Relaxed structures: R-3m RbLuS2(10-11) on Pmn21 Cu3AsS4(110)

4 cells of RbLuS2(10-11) on 2 of Cu3AsS4(110), with [2-31-1] along [1-10]; the film is strained by +0.2% and −2.4% in the plane and +0.6% along its normal. The learned potential PET-MAD placed the film on the substrate, for up to three pairs of terminations. DFT then relaxed up to 6 Å on each side of the interface, with the rest of the substrate held and the rest of the film rigid, and the same atoms of each slab alone.

The interface (20 As, 60 Cu, 24 Lu, 24 Rb and 128 S atoms), relaxed in r2SCAN+rVV10:
256
Lattice="0 9.7234 0 -12.2147 0 0 0 0 60.48" pbc="T T F"
S -8.43 2.035 7.813
S -2.322 2.035 7.813
S -11.442 4.373 8.286
S -5.334 4.373 8.286
Cu -6.359 2.414 8.474
Cu -0.252 2.414 8.474
Cu -9.362 3.802 8.775
Cu -3.254 3.802 8.775
S -8.457 8.398 8.948
S -2.35 8.398 8.948
S -11.434 0.653 9.316
S -5.327 0.653 9.316
As -9.17 0.705 9.416
As -3.062 0.705 9.416
Cu -6.393 8.487 9.657
Cu -0.286 8.487 9.657
As -12.195 4.949 10.277
As -6.088 4.949 10.277
S -8.327 5.043 10.254
S -2.22 5.043 10.254
S -11.358 6.981 10.735
S -5.251 6.981 10.735
Cu -9.1 7.124 10.688
Cu -2.992 7.124 10.688
Cu -6.148 1.437 11.316
Cu -0.041 1.437 11.316
S -8.419 1.427 11.43
S -2.312 1.427 11.43
S -11.45 3.526 11.829
S -5.343 3.526 11.829
Cu -9.171 3.56 11.792
Cu -3.063 3.56 11.792
S -8.366 7.721 12.726
Cu -6.112 7.721 12.716
S -2.259 7.721 12.726
Cu -0.004 7.721 12.716
S -11.461 0.115 13.036
S -5.354 0.115 13.036
Cu -9.205 0.062 13.068
Cu -3.098 0.062 13.068
Cu -6.151 4.267 13.824
Cu -0.044 4.267 13.824
S -8.408 4.242 13.88
S -2.3 4.242 13.88
S -11.397 6.306 14.294
As -9.159 6.324 14.274
S -5.29 6.306 14.294
As -3.052 6.324 14.274
As -12.213 0.792 15.043
S -8.344 0.81 15.023
As -6.106 0.792 15.043
S -2.236 0.81 15.023
S -11.461 2.874 15.437
S -5.354 2.874 15.437
Cu -9.205 2.849 15.493
Cu -3.098 2.849 15.493
Cu -6.151 7.054 16.248
Cu -0.044 7.054 16.248
S -8.408 7.001 16.281
S -2.3 7.001 16.281
S -11.436 9.144 16.62
Cu -9.167 9.139 16.625
S -5.329 9.144 16.62
Cu -3.06 9.139 16.625
S -8.382 3.506 17.512
Cu -6.113 3.51 17.507
S -2.275 3.506 17.512
Cu -0.006 3.51 17.507
S -11.461 5.648 17.851
Cu -9.205 5.596 17.883
S -5.354 5.648 17.851
Cu -3.098 5.596 17.883
Cu -6.151 0.077 18.639
Cu -0.044 0.077 18.639
S -8.408 0.052 18.695
S -2.3 0.052 18.695
S -11.397 2.116 19.109
As -9.159 2.134 19.089
S -5.29 2.116 19.109
As -3.052 2.134 19.089
S -8.344 6.344 19.838
S -2.236 6.344 19.838
As -12.213 6.326 19.858
As -6.106 6.326 19.858
S -11.461 8.408 20.252
Cu -9.205 8.383 20.308
S -5.354 8.408 20.252
Cu -3.098 8.383 20.308
S -8.408 2.811 21.096
S -2.3 2.811 21.096
Cu -6.151 2.864 21.064
Cu -0.044 2.864 21.064
Cu -9.167 4.95 21.44
Cu -3.06 4.95 21.44
S -11.436 4.954 21.435
S -5.329 4.954 21.435
S -8.382 9.039 22.327
Cu -6.113 9.043 22.322
S -2.275 9.039 22.327
Cu -0.006 9.043 22.322
Cu -9.205 1.406 22.699
Cu -3.098 1.406 22.699
S -11.461 1.459 22.666
S -5.354 1.459 22.666
S -8.408 5.585 23.51
Cu -6.151 5.611 23.454
S -2.3 5.585 23.51
Cu -0.044 5.611 23.454
S -11.397 7.65 23.924
S -5.29 7.65 23.924
As -9.159 7.667 23.904
As -3.052 7.667 23.904
As -12.213 2.136 24.673
As -6.106 2.136 24.673
S -8.344 2.154 24.653
S -2.236 2.154 24.653
S -11.461 4.218 25.067
Cu -9.205 4.193 25.123
S -5.354 4.218 25.067
Cu -3.098 4.193 25.123
Cu -6.15 8.348 25.882
S -2.28 8.311 25.906
S -8.4 8.359 25.933
Cu -0.026 8.415 25.876
S -5.326 0.73 26.2
Cu -3.063 0.705 26.2
S -11.404 0.766 26.246
Cu -9.127 0.782 26.311
Cu -6.168 4.845 27.136
Cu -12.202 4.901 27.141
S -8.43 4.945 27.123
S -2.259 4.864 27.139
Cu -3.119 6.949 27.541
S -11.427 7.042 27.476
S -5.374 6.956 27.495
Cu -9.159 7.062 27.675
Cu -6.297 1.322 28.172
S -2.119 1.417 28.151
Cu -12.065 1.438 28.299
S -8.496 1.415 28.443
S -5.309 3.313 28.597
As -3.05 3.405 28.634
As -9.174 3.539 28.72
S -11.402 3.542 28.793
Cu -3.201 9.386 28.851
S -2.166 7.551 29.518
As -12.127 7.75 29.49
As -6.083 7.691 29.54
S -8.356 8.046 29.598
S -5.216 9.708 29.652
Cu -6.339 4.71 29.927
S -11.501 0.093 30.018
Cu -9.233 0.29 30.442
Cu -9.349 6.299 30.405
S -8.381 4.303 30.639
S -2.327 3.818 30.708
Cu -0.117 4.234 30.736
S -5.162 6.221 31.025
S -11.46 6.397 31.041
Cu -2.89 5.966 31.091
Rb -2.279 0.061 31.927
Rb -5.718 2.313 31.868
S -8.753 1.21 32.478
S -11.625 3.779 32.824
S -2.267 6.62 33.137
S -5.427 9.077 33.086
Lu -4.819 6.683 33.834
Lu -10.956 1.559 33.922
Lu -1.773 4.156 33.899
Lu -7.864 8.944 33.939
S -4.345 4.05 34.571
S -7.36 6.465 34.641
S -1.307 1.567 34.686
S -10.432 8.851 34.748
Rb -10.424 5.713 35.031
Rb -7.419 3.287 35.081
Rb -4.279 0.868 35.531
Rb -1.183 8.133 35.531
S -10.327 2.486 36.247
S -7.302 0.09 36.305
S -1.168 4.893 36.298
S -4.237 7.338 36.329
Lu -0.657 2.417 37.18
Lu -3.733 4.856 37.152
Lu -6.77 7.273 37.169
Lu -9.817 9.701 37.188
S -3.172 2.4 38.084
S -6.226 4.831 38.084
S -9.279 7.262 38.084
S -0.118 9.693 38.084
Rb -6.155 1.621 38.859
Rb -9.209 4.052 38.859
Rb -0.048 6.483 38.859
Rb -3.102 8.914 38.859
S -9.139 0.842 39.636
S -12.193 3.272 39.636
S -3.032 5.703 39.636
S -6.085 8.134 39.636
Lu -11.65 0.812 40.56
Lu -2.489 3.243 40.56
Lu -5.543 5.674 40.56
Lu -8.597 8.104 40.56
S -1.947 0.784 41.487
S -5.001 3.215 41.487
S -8.055 5.646 41.487
S -11.108 8.076 41.487
Rb -4.931 0.005 42.261
Rb -7.985 2.436 42.261
Rb -11.038 4.866 42.261
Rb -1.877 7.297 42.261
S -10.968 1.656 43.039
S -1.807 4.087 43.039
S -4.861 6.518 43.039
S -7.915 8.948 43.039
Lu -1.265 1.626 43.963
Lu -4.318 4.057 43.963
Lu -7.372 6.488 43.963
Lu -10.426 8.919 43.963
S -3.777 1.598 44.889
S -6.83 4.029 44.889
S -9.884 6.46 44.889
S -0.723 8.891 44.889
Rb -6.76 0.819 45.664
Rb -9.814 3.25 45.664
Rb -0.653 5.681 45.664
Rb -3.706 8.111 45.664
S -9.744 0.039 46.441
S -0.583 2.47 46.441
S -3.636 4.901 46.441
S -6.69 7.332 46.441
Lu -0.048 0.016 47.364
Lu -3.091 2.456 47.364
Lu -6.156 4.878 47.364
Lu -9.199 7.318 47.364
S -5.664 2.334 48.188
S -8.727 4.787 48.198
S -11.771 7.196 48.188
S -2.62 9.649 48.198
Rb -8.709 1.587 49.18
Rb -2.602 6.449 49.18
Rb -11.683 3.972 49.251
Rb -5.576 8.834 49.251
S -11.692 0.796 49.891
S -2.489 3.259 49.919
S -5.584 5.657 49.891
S -8.596 8.121 49.919
Lu -2.067 0.619 50.621
Lu -5.118 3.094 50.583
Lu -8.174 5.481 50.621
Lu -11.225 7.955 50.583
S -7.463 3.224 51.684
S -1.356 8.086 51.684
S -4.388 0.903 51.756
S -10.496 5.764 51.756
Rb -7.368 0.214 52.703
Rb -1.26 5.075 52.703

The strained slab of R-3m RbLuS2(10-11) alone (24 Lu, 24 Rb and 48 S atoms), relaxed in r2SCAN+rVV10:
96
Lattice="0 9.7234 0 -12.2147 0 0 0 0 34.56" pbc="T T F"
Rb -5.6 2.177 6.797
Rb -11.704 7.041 6.803
S -8.553 1.525 7.807
S -2.444 6.389 7.809
S -11.594 4.032 7.862
S -5.487 8.894 7.862
Lu -10.874 1.796 8.951
Lu -1.714 4.19 8.98
Lu -4.766 6.657 8.951
Lu -7.822 9.051 8.98
S -4.335 4.035 9.631
S -10.442 8.896 9.631
S -1.237 1.641 9.684
S -7.345 6.502 9.684
Rb -7.364 3.33 10.29
Rb -1.258 8.194 10.29
Rb -4.23 0.841 10.363
Rb -10.338 5.703 10.363
S -7.276 0.086 11.366
S -10.316 2.496 11.359
S -1.168 4.948 11.366
S -4.208 7.357 11.359
Lu -0.663 2.417 12.202
Lu -3.727 4.838 12.2
Lu -6.771 7.279 12.202
Lu -9.835 9.7 12.2
S -3.179 2.394 13.11
S -6.233 4.825 13.11
S -9.287 7.255 13.11
S -0.125 9.686 13.11
Rb -6.163 1.615 13.885
Rb -9.216 4.045 13.885
Rb -0.055 6.476 13.885
Rb -3.109 8.907 13.885
S -9.146 0.835 14.662
S -12.2 3.266 14.662
S -3.039 5.697 14.662
S -6.093 8.128 14.662
Lu -11.657 0.805 15.586
Lu -2.496 3.236 15.586
Lu -5.55 5.667 15.586
Lu -8.604 8.098 15.586
S -1.955 0.777 16.513
S -5.008 3.208 16.513
S -8.062 5.639 16.513
S -11.116 8.07 16.513
Rb -7.992 2.429 17.287
Rb -11.045 4.86 17.287
Rb -1.884 7.291 17.287
Rb -4.938 9.722 17.287
S -10.975 1.649 18.065
S -1.814 4.08 18.065
S -4.868 6.511 18.065
S -7.922 8.942 18.065
Lu -1.272 1.62 18.989
Lu -4.326 4.051 18.989
Lu -7.379 6.481 18.989
Lu -10.433 8.912 18.989
S -3.784 1.592 19.915
S -6.837 4.023 19.915
S -9.891 6.453 19.915
S -0.73 8.884 19.915
Rb -6.767 0.813 20.69
Rb -9.821 3.244 20.69
Rb -0.66 5.674 20.69
Rb -3.714 8.105 20.69
S -9.751 0.033 21.467
S -0.59 2.464 21.467
S -3.643 4.895 21.467
S -6.697 7.325 21.467
Lu -0.056 0.01 22.39
Lu -3.099 2.45 22.39
Lu -6.163 4.872 22.39
Lu -9.206 7.311 22.39
S -5.671 2.328 23.214
S -8.735 4.781 23.224
S -11.778 7.189 23.214
S -2.627 9.643 23.224
Rb -8.716 1.581 24.206
Rb -2.609 6.443 24.206
Rb -11.69 3.966 24.277
Rb -5.583 8.828 24.277
S -11.699 0.789 24.916
S -2.496 3.253 24.945
S -5.592 5.651 24.916
S -8.603 8.114 24.945
Lu -2.074 0.613 25.646
Lu -5.125 3.087 25.609
Lu -8.181 5.474 25.646
Lu -11.233 7.949 25.609
S -7.471 3.218 26.71
S -1.363 8.079 26.71
S -4.396 0.896 26.782
S -10.503 5.758 26.782
Rb -7.375 0.207 27.729
Rb -1.268 5.069 27.729
